Relaxed structures from a DFT study of HNMe2 adsorbed on hydroxylated rutile SnO2(110), with 4.7 terminal OH and 4.7 bridging OH per nm²

They can include metastable forms and reference structures, such as a clean host or a free molecule. Learned potentials proposed many of the starting structures, and made any amorphous part.

A slab (C2H31NO108Sn48), relaxed in r2SCAN+rVV10 with the first 90 atoms held:
190
Lattice="11.7086 0 0 4.0184 10.9974 0 0 0 36" pbc="T T F"
H 0.828 0.143 5.003
H 3.453 1.976 5.006
H 6.062 3.806 5
H 8.692 5.643 5.003
H 11.317 7.475 5.007
H 13.927 9.304 5.001
O 2.922 1.295 5.444
O 5.537 3.125 5.444
O 8.164 4.962 5.444
O 10.786 6.794 5.445
O 13.402 8.622 5.445
O 4.319 10.459 5.444
H 6.565 1.755 5.693
H 9.187 3.588 5.692
H 11.807 5.422 5.694
H 2.718 7.256 5.695
H 5.341 9.089 5.694
H 7.963 10.921 5.693
O 7.095 1.01 6.107
O 9.716 2.843 6.107
O 12.337 4.676 6.109
O 3.249 6.51 6.108
O 5.871 8.343 6.108
O 8.492 10.176 6.108
O 9.669 0.12 7.24
O 12.29 1.953 7.241
O 3.202 3.786 7.242
O 5.824 5.619 7.24
O 8.445 7.452 7.241
O 11.066 9.284 7.242
Sn 2.659 1.777 7.392
Sn 5.279 3.61 7.392
Sn 7.901 5.443 7.391
Sn 10.522 7.275 7.392
Sn 13.143 9.109 7.392
Sn 4.056 10.942 7.392
Sn 8.5 1.793 7.465
Sn 11.122 3.626 7.466
Sn 2.034 5.459 7.466
Sn 4.655 7.292 7.465
Sn 7.277 9.125 7.465
Sn 9.898 10.958 7.466
O 4.719 1.633 7.638
O 7.339 3.466 7.635
O 9.961 5.299 7.638
O 12.582 7.132 7.638
O 3.494 8.965 7.635
O 6.116 10.798 7.637
O 7.262 0.776 8.745
O 9.883 2.609 8.745
O 12.504 4.442 8.746
O 3.417 6.274 8.745
O 6.038 8.107 8.745
O 8.659 9.94 8.746
O 11.658 0.071 9.449
O 2.571 1.904 9.449
O 5.192 3.738 9.449
O 7.813 5.571 9.449
O 10.434 7.403 9.45
O 13.056 9.236 9.45
Sn 1.314 0.911 10.747
O 5.114 1.058 10.712
Sn 3.936 2.744 10.747
O 7.735 2.891 10.712
Sn 6.556 4.577 10.747
O 10.356 4.724 10.713
Sn 9.178 6.41 10.747
O 12.977 6.557 10.713
Sn 11.799 8.243 10.747
O 3.89 8.39 10.713
Sn 14.42 10.076 10.748
O 6.511 10.223 10.714
Sn 7.173 0.904 10.802
Sn 9.794 2.737 10.802
Sn 12.415 4.57 10.802
Sn 3.328 6.403 10.802
Sn 5.949 8.236 10.802
Sn 8.57 10.069 10.803
O 9.226 0.759 10.857
O 11.847 2.592 10.857
O 2.76 4.425 10.857
O 5.381 6.258 10.858
O 8.002 8.091 10.858
O 10.623 9.924 10.857
O 2.657 1.782 12.054
O 5.278 3.615 12.054
O 7.899 5.448 12.054
O 10.52 7.28 12.055
O 13.141 9.114 12.055
O 4.054 10.947 12.054
O 7.12 0.977 12.847
O 9.745 2.811 12.847
O 12.367 4.642 12.85
O 5.897 8.306 12.848
O 8.52 10.143 12.848
O 3.279 6.473 12.851
O 9.64 0.164 14.042
O 12.263 1.999 14.041
O 3.176 3.828 14.046
O 5.796 5.663 14.047
O 8.421 7.497 14.042
O 11.038 9.33 14.041
Sn 11.693 0.021 14.1
Sn 8.465 1.846 14.149
Sn 2.606 1.852 14.098
Sn 5.228 3.686 14.097
Sn 7.85 5.52 14.098
Sn 10.472 7.352 14.103
Sn 7.242 9.177 14.149
Sn 13.091 9.184 14.102
Sn 5.844 0.013 14.155
O 4.666 1.698 14.192
O 7.287 3.532 14.191
Sn 11.089 3.681 14.157
O 9.909 5.365 14.19
Sn 13.709 5.511 14.159
O 12.53 7.197 14.194
Sn 4.618 7.345 14.163
O 3.441 9.031 14.185
O 6.063 10.863 14.191
O 9.829 2.68 15.447
O 5.999 8.179 15.448
O 7.21 0.853 15.452
O 12.455 4.517 15.459
O 3.363 6.341 15.46
O 8.608 10.013 15.452
O 11.601 0.158 16.153
O 2.514 1.98 16.155
O 5.142 3.808 16.154
O 7.764 5.646 16.154
O 10.385 7.483 16.162
O 12.993 9.313 16.159
O 10.296 4.784 17.245
O 3.843 8.466 17.19
O 5.061 1.121 17.264
O 7.682 2.954 17.273
O 12.926 6.617 17.29
O 6.464 10.291 17.269
Sn 1.276 0.961 17.436
Sn 3.898 2.794 17.422
Sn 6.523 4.628 17.427
Sn 9.144 6.461 17.435
Sn 14.388 10.122 17.431
Sn 7.123 0.975 17.508
Sn 9.744 2.808 17.498
Sn 12.363 4.644 17.521
Sn 3.277 6.493 17.524
Sn 5.893 8.312 17.503
Sn 11.768 8.291 17.451
Sn 8.52 10.14 17.508
O 5.362 6.296 17.648
O 9.198 0.802 17.665
O 11.819 2.631 17.654
O 2.736 4.471 17.692
O 7.972 8.135 17.674
O 10.596 9.966 17.671
O 2.689 1.752 18.799
O 5.304 3.568 18.797
O 7.923 5.408 18.797
O 10.547 7.234 18.8
O 13.184 9.068 18.795
O 4.086 10.903 18.791
H 3.219 1 19.202
H 5.842 2.813 19.191
H 8.455 4.662 19.203
H 11.072 6.476 19.208
H 13.722 8.323 19.218
H 4.622 10.145 19.189
O 3.116 7.081 19.432
O 5.564 8.762 19.446
O 6.845 1.46 19.458
O 9.5 3.298 19.453
O 11.998 5.054 19.465
O 8.265 10.633 19.46
H 11.358 4.4 19.788
H 4.888 8.134 19.761
H 6.304 0.778 19.882
H 8.995 2.609 19.909
H 7.759 9.946 19.915
H 3.098 6.298 20.082
H 3.492 4.22 20.429
H 5.465 5.466 20.781
N 3.442 5.006 21.069
H 13.211 4.5 21.642
C 4.774 5.274 21.602
C 2.458 4.726 22.11
H 5.166 4.447 22.209
H 4.731 6.167 22.23
H 2.336 5.614 22.733
H 2.756 3.891 22.759

A slab (C2H31NO108Sn48), relaxed in r2SCAN+rVV10 with the first 90 atoms held:
190
Lattice="11.7086 0 0 4.0184 10.9974 0 0 0 36" pbc="T T F"
H 0.828 0.143 5.003
H 3.453 1.976 5.006
H 6.062 3.806 5
H 8.692 5.643 5.003
H 11.317 7.475 5.007
H 13.927 9.304 5.001
O 2.922 1.295 5.444
O 5.537 3.125 5.444
O 8.164 4.962 5.444
O 10.786 6.794 5.445
O 13.402 8.622 5.445
O 4.319 10.459 5.444
H 6.565 1.755 5.693
H 9.187 3.588 5.692
H 11.807 5.422 5.694
H 2.718 7.256 5.695
H 5.341 9.089 5.694
H 7.963 10.921 5.693
O 7.095 1.01 6.107
O 9.716 2.843 6.107
O 12.337 4.676 6.109
O 3.249 6.51 6.108
O 5.871 8.343 6.108
O 8.492 10.176 6.108
O 9.669 0.12 7.24
O 12.29 1.953 7.241
O 3.202 3.786 7.242
O 5.824 5.619 7.24
O 8.445 7.452 7.241
O 11.066 9.284 7.242
Sn 2.659 1.777 7.392
Sn 5.279 3.61 7.392
Sn 7.901 5.443 7.391
Sn 10.522 7.275 7.392
Sn 13.143 9.109 7.392
Sn 4.056 10.942 7.392
Sn 8.5 1.793 7.465
Sn 11.122 3.626 7.466
Sn 2.034 5.459 7.466
Sn 4.655 7.292 7.465
Sn 7.277 9.125 7.465
Sn 9.898 10.958 7.466
O 4.719 1.633 7.638
O 7.339 3.466 7.635
O 9.961 5.299 7.638
O 12.582 7.132 7.638
O 3.494 8.965 7.635
O 6.116 10.798 7.637
O 7.262 0.776 8.745
O 9.883 2.609 8.745
O 12.504 4.442 8.746
O 3.417 6.274 8.745
O 6.038 8.107 8.745
O 8.659 9.94 8.746
O 11.658 0.071 9.449
O 2.571 1.904 9.449
O 5.192 3.738 9.449
O 7.813 5.571 9.449
O 10.434 7.403 9.45
O 13.056 9.236 9.45
Sn 1.314 0.911 10.747
O 5.114 1.058 10.712
Sn 3.936 2.744 10.747
O 7.735 2.891 10.712
Sn 6.556 4.577 10.747
O 10.356 4.724 10.713
Sn 9.178 6.41 10.747
O 12.977 6.557 10.713
Sn 11.799 8.243 10.747
O 3.89 8.39 10.713
Sn 14.42 10.076 10.748
O 6.511 10.223 10.714
Sn 7.173 0.904 10.802
Sn 9.794 2.737 10.802
Sn 12.415 4.57 10.802
Sn 3.328 6.403 10.802
Sn 5.949 8.236 10.802
Sn 8.57 10.069 10.803
O 9.226 0.759 10.857
O 11.847 2.592 10.857
O 2.76 4.425 10.857
O 5.381 6.258 10.858
O 8.002 8.091 10.858
O 10.623 9.924 10.857
O 2.657 1.782 12.054
O 5.278 3.615 12.054
O 7.899 5.448 12.054
O 10.52 7.28 12.055
O 13.141 9.114 12.055
O 4.054 10.947 12.054
O 7.123 0.978 12.847
O 9.741 2.809 12.847
O 12.366 4.644 12.846
O 3.279 6.477 12.849
O 8.518 10.138 12.849
O 5.901 8.307 12.851
O 9.641 0.165 14.041
O 12.261 1.997 14.042
O 3.176 3.833 14.042
O 5.797 5.662 14.043
O 8.416 7.496 14.048
O 11.043 9.33 14.044
Sn 5.845 0.013 14.149
Sn 11.694 0.019 14.101
Sn 2.606 1.854 14.098
Sn 5.228 3.685 14.1
Sn 11.086 3.678 14.148
Sn 7.849 5.518 14.099
Sn 10.47 7.353 14.098
Sn 13.094 9.185 14.102
O 4.667 1.7 14.191
Sn 8.466 1.845 14.155
O 7.287 3.531 14.191
O 9.908 5.365 14.191
Sn 13.71 5.514 14.154
O 12.531 7.198 14.19
Sn 4.623 7.345 14.158
O 3.443 9.03 14.195
Sn 7.238 9.177 14.167
O 6.062 10.864 14.185
O 12.45 4.514 15.443
O 8.62 10.012 15.447
O 7.212 0.849 15.452
O 9.831 2.686 15.452
O 3.368 6.352 15.457
O 5.98 8.175 15.465
O 11.598 0.145 16.158
O 2.514 1.989 16.15
O 5.139 3.819 16.158
O 7.758 5.641 16.157
O 10.384 7.478 16.152
O 13.012 9.315 16.163
O 12.917 6.618 17.241
O 6.466 10.297 17.19
O 5.068 1.126 17.262
O 7.682 2.954 17.269
O 10.306 4.787 17.272
O 3.837 8.444 17.315
Sn 1.284 0.957 17.43
Sn 3.9 2.792 17.432
Sn 6.52 4.63 17.438
Sn 9.144 6.462 17.429
Sn 11.764 8.295 17.429
Sn 7.123 0.977 17.508
Sn 9.745 2.808 17.508
Sn 12.364 4.639 17.492
Sn 3.273 6.471 17.514
Sn 5.903 8.323 17.535
Sn 8.515 10.145 17.501
Sn 14.392 10.126 17.453
O 2.729 4.461 17.643
O 7.984 8.131 17.641
O 9.2 0.8 17.672
O 11.82 2.635 17.662
O 5.351 6.304 17.707
O 10.595 9.968 17.668
O 2.691 1.74 18.788
O 5.305 3.58 18.8
O 7.936 5.403 18.795
O 10.548 7.245 18.791
O 13.163 9.069 18.803
O 4.104 10.898 18.794
H 3.227 0.982 19.186
H 5.834 2.829 19.206
H 8.473 4.65 19.193
H 11.078 6.502 19.202
H 13.676 8.312 19.211
H 4.666 10.151 19.2
O 12.135 5.133 19.45
O 5.752 8.935 19.436
O 8.195 10.605 19.443
O 6.864 1.461 19.46
O 9.475 3.289 19.459
O 2.873 6.831 19.471
H 13.899 6.193 19.745
H 7.532 9.969 19.771
H 6.351 0.775 19.909
H 8.932 2.61 19.884
H 11.642 4.444 19.915
H 5.544 8.21 20.135
H 4.441 6.615 20.752
H 6.628 5.725 20.942
N 5.134 7.145 21.277
C 6.197 6.282 21.773
H 3.634 8.456 21.903
H 6.985 6.894 22.216
C 4.454 7.882 22.335
H 5.845 5.574 22.536
H 5.154 8.578 22.802
H 4.051 7.226 23.118
